Relaxed point defects in ZnSe2Li2 (Pmm2)

Each is one defect in a periodic cell, named by the atoms that it adds and removes. Nearby atoms may have rearranged, and its site needn't be the most stable one. Unless it was free, the lattice is the bulk crystal's, which may come from another functional.

One interstitial Li atom (Li193Se192Zn96, charge +1), relaxed in r2SCAN+rVV10:
481
Lattice="0 -16.441 0 16.4184 -8.2205 0 0 0 34.5841" pbc="T T T"
Se 12.334 -22.606 0.015
Se 8.207 -18.494 0.015
Se 12.315 -18.495 0.016
Se 0.005 -14.385 0.024
Se 4.098 -14.384 0.024
Se 8.188 -14.384 0.015
Se 12.307 -14.384 0.012
Se 8.207 -10.274 0.014
Se 12.316 -10.274 0.014
Se -0.001 -6.165 0.002
Se 4.105 -6.164 0.002
Se 8.215 -6.164 0.012
Zn 12.278 -20.549 1.425
Zn 16.313 -20.452 1.434
Zn 4.208 -16.537 1.434
Zn 8.244 -16.441 1.425
Zn 12.322 -16.434 1.429
Zn 16.413 -16.416 1.437
Li 2.051 -14.384 1.408
Zn 16.413 -12.355 1.437
Zn 8.243 -12.325 1.425
Zn 12.323 -12.331 1.429
Zn 4.205 -12.229 1.435
Zn 16.318 -8.32 1.435
Zn 4.11 -8.195 1.437
Zn 8.202 -8.215 1.429
Zn 12.28 -8.224 1.425
Zn 4.109 -4.133 1.437
Zn 8.2 -4.112 1.429
Se 10.251 -20.55 2.843
Se 2.053 -16.419 2.822
Se 10.271 -16.439 2.843
Se 14.371 -16.442 2.838
Se 2.051 -12.349 2.822
Se 10.271 -12.329 2.842
Se 14.371 -12.326 2.838
Se 2.053 -8.235 2.832
Se 6.153 -8.222 2.838
Se 10.252 -8.219 2.842
Se 2.052 -4.092 2.832
Se 6.152 -4.107 2.838
Se 14.34 -20.554 2.859
Se 6.182 -16.435 2.86
Se 6.181 -12.333 2.858
Se 14.342 -8.215 2.859
Li 14.347 -22.606 4.219
Li 6.167 -18.503 4.203
Li 10.262 -18.495 4.194
Li 14.356 -18.486 4.203
Li 6.177 -14.384 4.219
Li 10.273 -14.384 4.193
Li 14.369 -14.384 4.189
Li 2.052 -10.28 4.206
Li 6.167 -10.266 4.203
Li 10.262 -10.274 4.194
Li 14.356 -10.282 4.203
Li 2.053 -6.164 4.18
Li 6.154 -6.164 4.189
Li 10.25 -6.165 4.193
Li 2.053 -2.048 4.206
Li 2.053 -14.384 4.331
Li 16.377 -20.557 4.528
Li 12.285 -20.546 4.517
Li 4.148 -16.432 4.53
Li 8.238 -16.443 4.517
Li 12.317 -16.438 4.502
Li 4.145 -12.336 4.527
Li 8.238 -12.325 4.516
Li 12.317 -12.331 4.501
Li 0 -8.219 4.5
Li 4.104 -8.219 4.5
Li 8.206 -8.217 4.501
Li 12.286 -8.224 4.516
Li 16.38 -8.211 4.527
Li 0.001 -4.109 4.5
Li 4.104 -4.109 4.5
Li 8.206 -4.111 4.502
Se 8.21 -18.499 5.839
Se 12.314 -18.49 5.84
Se 8.216 -14.383 5.839
Se 12.319 -14.384 5.836
Se 0.004 -10.276 5.832
Se 4.101 -10.276 5.831
Se 8.21 -10.27 5.839
Se 12.314 -10.279 5.839
Se 0.003 -6.164 5.831
Se 4.102 -6.164 5.831
Se 8.205 -6.165 5.837
Se 12.308 -6.165 5.838
Se 0.004 -2.051 5.831
Se 4.101 -2.052 5.832
Se 16.416 -22.605 5.856
Se 4.108 -14.383 5.857
Zn 14.343 -22.609 7.278
Zn 6.158 -18.494 7.263
Zn 10.262 -18.495 7.265
Zn 14.366 -18.496 7.263
Zn 2.053 -14.384 7.303
Zn 6.181 -14.38 7.278
Zn 10.273 -14.381 7.264
Zn 14.372 -14.383 7.259
Zn 2.053 -10.272 7.263
Zn 6.158 -10.272 7.262
Zn 10.262 -10.274 7.264
Zn 14.366 -10.276 7.262
Zn 2.053 -6.164 7.256
Zn 6.152 -6.165 7.259
Zn 10.251 -6.168 7.264
Zn 2.052 -2.056 7.263
Se 10.254 -20.551 8.601
Se 14.36 -20.548 8.604
Se 2.053 -16.45 8.616
Se 6.163 -16.442 8.605
Se 10.27 -16.439 8.601
Se 14.372 -16.44 8.6
Se 2.053 -12.318 8.616
Se 6.163 -12.323 8.606
Se 10.27 -12.328 8.603
Se 14.372 -12.33 8.601
Se 2.053 -8.219 8.601
Se 6.152 -8.219 8.601
Se 10.254 -8.221 8.603
Se 14.36 -8.225 8.606
Se 2.053 -4.11 8.601
Se 6.152 -4.109 8.6
Zn 12.302 -20.549 9.965
Zn 16.409 -20.548 9.969
Zn 4.115 -16.44 9.969
Zn 8.222 -16.439 9.966
Zn 12.324 -16.438 9.964
Zn 4.114 -12.325 9.97
Zn 8.221 -12.326 9.967
Zn 12.325 -12.328 9.966
Zn 0.003 -8.216 9.965
Zn 4.101 -8.217 9.966
Zn 8.199 -8.219 9.966
Zn 12.302 -8.222 9.967
Zn 16.41 -8.222 9.97
Zn 0.004 -4.109 9.966
Zn 4.102 -4.11 9.965
Zn 8.2 -4.11 9.964
Se 8.209 -18.495 11.314
Se 12.314 -18.494 11.314
Se -0.002 -14.385 11.316
Se 4.107 -14.384 11.316
Se 8.212 -14.384 11.316
Se 12.317 -14.384 11.314
Se -0.001 -10.272 11.315
Se 4.105 -10.272 11.317
Se 8.209 -10.274 11.317
Se 12.314 -10.275 11.317
Se 0.001 -6.163 11.317
Se 4.104 -6.164 11.317
Se 8.207 -6.164 11.315
Se 12.311 -6.165 11.315
Se -0.001 -2.056 11.317
Se 4.105 -2.055 11.315
Zn 14.365 -22.606 12.675
Zn 6.157 -18.495 12.677
Zn 10.262 -18.495 12.677
Zn 14.366 -18.495 12.677
Zn 2.053 -14.385 12.674
Zn 6.159 -14.385 12.675
Zn 10.263 -14.384 12.675
Zn 14.366 -14.384 12.677
Zn 2.052 -10.275 12.676
Zn 6.157 -10.275 12.678
Zn 10.262 -10.275 12.679
Zn 14.366 -10.275 12.678
Zn 2.053 -6.165 12.677
Zn 6.157 -6.165 12.677
Zn 10.26 -6.165 12.675
Zn 2.053 -2.053 12.677
Se 10.261 -20.551 14.026
Se 14.366 -20.551 14.026
Se 2.052 -16.439 14.025
Se 6.157 -16.439 14.026
Se 10.262 -16.439 14.026
Se 14.367 -16.44 14.026
Se 2.052 -12.331 14.025
Se 6.157 -12.331 14.026
Se 10.262 -12.331 14.027
Se 14.367 -12.33 14.027
Se 2.052 -8.22 14.026
Se 6.156 -8.219 14.027
Se 10.262 -8.219 14.027
Se 14.366 -8.219 14.026
Se 2.052 -4.109 14.026
Se 6.156 -4.11 14.026
Zn 12.314 -20.55 15.385
Zn 0 -16.44 15.385
Zn 4.104 -16.44 15.385
Zn 8.209 -16.439 15.385
Zn 12.314 -16.439 15.385
Zn 0 -12.33 15.385
Zn 4.104 -12.33 15.385
Zn 8.209 -12.33 15.385
Zn 12.314 -12.33 15.386
Zn 0 -8.219 15.386
Zn 4.104 -8.219 15.386
Zn 8.209 -8.219 15.386
Zn 12.314 -8.219 15.385
Zn 0.001 -4.109 15.386
Zn 4.104 -4.109 15.386
Zn 8.209 -4.109 15.385
Se 8.209 -18.495 16.736
Se 12.314 -18.495 16.736
Se 0 -14.385 16.736
Se 4.105 -14.385 16.736
Se 8.209 -14.385 16.736
Se 12.314 -14.385 16.737
Se 0 -10.275 16.736
Se 4.105 -10.275 16.737
Se 8.209 -10.275 16.736
Se 12.314 -10.274 16.736
Se 0 -6.164 16.737
Se 4.105 -6.164 16.737
Se 8.209 -6.165 16.737
Se 12.314 -6.164 16.736
Se 0 -2.054 16.736
Se 4.105 -2.054 16.736
Zn 14.366 -22.606 18.083
Zn 6.157 -18.495 18.083
Zn 10.262 -18.495 18.083
Zn 14.366 -18.495 18.083
Zn 2.052 -14.385 18.083
Zn 6.157 -14.385 18.083
Zn 10.262 -14.385 18.083
Zn 14.366 -14.385 18.083
Zn 2.052 -10.275 18.083
Zn 6.157 -10.275 18.083
Zn 10.262 -10.275 18.083
Zn 14.366 -10.275 18.083
Zn 2.052 -6.165 18.083
Zn 6.157 -6.165 18.083
Zn 10.262 -6.165 18.083
Zn 2.053 -2.054 18.083
Se 10.261 -20.551 19.503
Se 14.366 -20.551 19.503
Se 2.052 -16.44 19.503
Se 6.157 -16.44 19.503
Se 10.261 -16.44 19.503
Se 14.366 -16.44 19.503
Se 2.052 -12.33 19.503
Se 6.157 -12.33 19.503
Se 10.261 -12.33 19.503
Se 14.366 -12.33 19.503
Se 2.052 -8.22 19.503
Se 6.157 -8.22 19.503
Se 10.261 -8.22 19.503
Se 14.366 -8.22 19.503
Se 2.052 -4.109 19.503
Se 6.157 -4.109 19.503
Li 12.313 -20.551 20.929
Li 4.104 -16.441 20.928
Li 8.209 -16.44 20.929
Li 12.313 -16.44 20.929
Li -0.001 -12.33 20.928
Li 4.104 -12.33 20.928
Li 8.209 -12.33 20.929
Li 12.313 -12.33 20.929
Li -0.001 -8.22 20.928
Li 4.104 -8.22 20.928
Li 8.209 -8.22 20.929
Li 12.313 -8.22 20.929
Li -0.001 -4.11 20.928
Li 4.104 -4.11 20.928
Li 8.209 -4.11 20.929
Li -0.001 0.001 20.928
Li 14.365 -22.606 21.068
Li 6.157 -18.496 21.068
Li 10.261 -18.496 21.069
Li 14.365 -18.496 21.068
Li 2.052 -14.385 21.068
Li 6.157 -14.385 21.068
Li 10.261 -14.385 21.069
Li 14.365 -14.385 21.068
Li 2.052 -10.275 21.068
Li 6.157 -10.275 21.068
Li 10.261 -10.275 21.069
Li 14.365 -10.275 21.068
Li 2.052 -6.165 21.068
Li 6.157 -6.165 21.068
Li 10.261 -6.165 21.069
Li 2.052 -2.055 21.068
Se 8.209 -18.496 22.513
Se 12.313 -18.496 22.513
Se -0.001 -14.385 22.513
Se 4.104 -14.385 22.513
Se 8.209 -14.385 22.513
Se 12.313 -14.385 22.513
Se -0.001 -10.275 22.513
Se 4.105 -10.275 22.513
Se 8.209 -10.275 22.513
Se 12.313 -10.275 22.513
Se -0.001 -6.165 22.512
Se 4.105 -6.165 22.512
Se 8.21 -6.165 22.513
Se 12.313 -6.165 22.513
Se -0.001 -2.055 22.513
Se 4.105 -2.055 22.513
Li 14.365 -22.606 24.032
Li 12.313 -20.551 24.009
Li 6.157 -18.496 24.032
Li 10.261 -18.496 24.034
Li 14.365 -18.495 24.032
Li 4.105 -16.441 24.007
Li 8.21 -16.441 24.009
Li 12.312 -16.44 24.009
Li 2.052 -14.385 24.03
Li 6.157 -14.385 24.032
Li 10.261 -14.385 24.034
Li 14.365 -14.385 24.032
Li -0.001 -12.33 24.007
Li 4.105 -12.33 24.007
Li 8.21 -12.33 24.009
Li 12.312 -12.33 24.009
Li 2.052 -10.274 24.03
Li 6.157 -10.275 24.032
Li 10.261 -10.275 24.034
Li 14.365 -10.275 24.032
Li -0.001 -8.22 24.007
Li 4.105 -8.22 24.007
Li 8.21 -8.22 24.009
Li 12.313 -8.22 24.009
Li 2.052 -6.165 24.03
Li 6.157 -6.165 24.032
Li 10.261 -6.165 24.034
Li -0.001 -4.11 24.007
Li 4.105 -4.11 24.007
Li 8.21 -4.11 24.009
Li 2.052 -2.055 24.03
Li -0.001 0 24.007
Se 10.262 -20.55 25.539
Se 14.365 -20.55 25.537
Se 2.052 -16.441 25.535
Se 6.157 -16.441 25.537
Se 10.261 -16.441 25.539
Se 14.365 -16.44 25.537
Se 2.052 -12.33 25.535
Se 6.157 -12.33 25.537
Se 10.26 -12.33 25.539
Se 14.365 -12.33 25.537
Se 2.052 -8.22 25.535
Se 6.158 -8.22 25.537
Se 10.262 -8.22 25.539
Se 14.365 -8.22 25.537
Se 2.052 -4.11 25.535
Se 6.158 -4.11 25.537
Li 14.363 -22.606 27.04
Li 12.313 -20.55 27.041
Li 6.159 -18.496 27.042
Li 10.261 -18.495 27.045
Li 14.363 -18.495 27.042
Li 4.105 -16.442 27.034
Li 8.209 -16.441 27.041
Li 12.312 -16.44 27.04
Li 2.052 -14.385 27.035
Li 6.159 -14.385 27.04
Li 10.26 -14.385 27.045
Li 14.363 -14.385 27.042
Li -0.001 -12.328 27.034
Li 4.105 -12.328 27.034
Li 8.209 -12.33 27.041
Li 12.312 -12.33 27.04
Li 2.052 -10.274 27.039
Li 6.159 -10.274 27.042
Li 10.261 -10.275 27.045
Li 14.363 -10.276 27.042
Li -0.001 -8.219 27.036
Li 4.105 -8.219 27.036
Li 8.21 -8.22 27.04
Li 12.313 -8.22 27.041
Li 2.052 -6.165 27.041
Li 6.159 -6.165 27.042
Li 10.262 -6.165 27.045
Li -0.001 -4.111 27.036
Li 4.105 -4.11 27.036
Li 8.21 -4.109 27.041
Li 2.052 -2.055 27.039
Li -0.001 -0.001 27.034
Se 8.208 -18.495 28.563
Se 12.314 -18.496 28.563
Se -0.001 -14.385 28.556
Se 4.105 -14.385 28.556
Se 8.207 -14.385 28.563
Se 12.311 -14.385 28.561
Se -0.001 -10.274 28.559
Se 4.105 -10.274 28.559
Se 8.208 -10.276 28.563
Se 12.314 -10.274 28.563
Se -0.001 -6.165 28.559
Se 4.105 -6.164 28.559
Se 8.211 -6.165 28.561
Se 12.315 -6.165 28.563
Se -0.001 -2.055 28.559
Se 4.105 -2.055 28.559
Li 16.413 -20.549 30.038
Li 4.109 -16.441 30.039
Li 16.413 -16.439 30.046
Li 2.052 -14.385 30.047
Li 4.109 -12.328 30.038
Li 16.413 -12.332 30.046
Li 4.109 -8.218 30.046
Li 16.413 -8.221 30.038
Li 4.109 -4.111 30.046
Li 14.365 -22.605 30.07
Li 8.214 -20.551 30.052
Li 12.312 -20.551 30.052
Li 6.158 -18.497 30.074
Li 10.261 -18.495 30.079
Li 14.364 -18.493 30.073
Li 8.21 -16.44 30.053
Li 12.308 -16.44 30.052
Li 6.157 -14.385 30.07
Li 10.26 -14.385 30.079
Li 14.362 -14.385 30.072
Li 8.21 -12.33 30.052
Li 12.308 -12.331 30.052
Li 2.052 -10.267 30.062
Li 6.158 -10.272 30.073
Li 10.261 -10.275 30.079
Li 14.364 -10.277 30.073
Li 8.214 -8.219 30.052
Li 12.312 -8.22 30.052
Li 2.052 -6.164 30.068
Li 6.16 -6.164 30.073
Li 10.262 -6.164 30.079
Li 2.052 -2.062 30.062
Se 10.265 -20.55 31.587
Se 14.372 -20.552 31.588
Se 2.052 -16.443 31.575
Se 6.15 -16.438 31.588
Se 10.257 -16.44 31.587
Se 14.361 -16.439 31.583
Se 2.052 -12.326 31.575
Se 6.15 -12.332 31.588
Se 10.257 -12.33 31.587
Se 14.362 -12.331 31.583
Se 2.052 -8.219 31.581
Se 6.161 -8.219 31.583
Se 10.265 -8.219 31.587
Se 14.372 -8.218 31.588
Se 2.052 -4.109 31.581
Se 6.161 -4.11 31.583
Li 8.215 -20.553 33.021
Li 12.313 -20.547 33.021
Li 4.101 -16.473 33
Li 8.209 -16.443 33.021
Li 12.307 -16.437 33.021
Li 16.411 -16.422 33.004
Li 2.051 -14.385 33.049
Li 0.002 -12.296 33
Li 4.101 -12.296 33
Li 8.209 -12.326 33.021
Li 12.307 -12.333 33.02
Li 16.412 -12.348 33.004
Li 4.11 -8.201 33.004
Li 8.215 -8.216 33.02
Li 12.313 -8.222 33.02
Li 4.111 -4.127 33.004
Li 0.002 -0.033 33
Li 14.361 -22.605 33.142
Li 6.161 -14.384 33.143
Li 2.052 -10.26 33.146
Li 2.052 -2.069 33.146
Li 6.168 -18.504 33.155
Li 10.261 -18.495 33.166
Li 14.354 -18.486 33.155
Li 10.252 -14.385 33.167
Li 14.354 -14.385 33.162
Li 6.168 -10.265 33.154
Li 10.261 -10.274 33.165
Li 14.354 -10.284 33.154
Li 2.052 -6.164 33.157
Li 6.168 -6.164 33.162
Li 10.27 -6.164 33.167
Se 0.002 -10.257 34.578
Se 4.102 -10.256 34.578
Se 0.002 -2.073 34.578
Se 4.102 -2.072 34.579
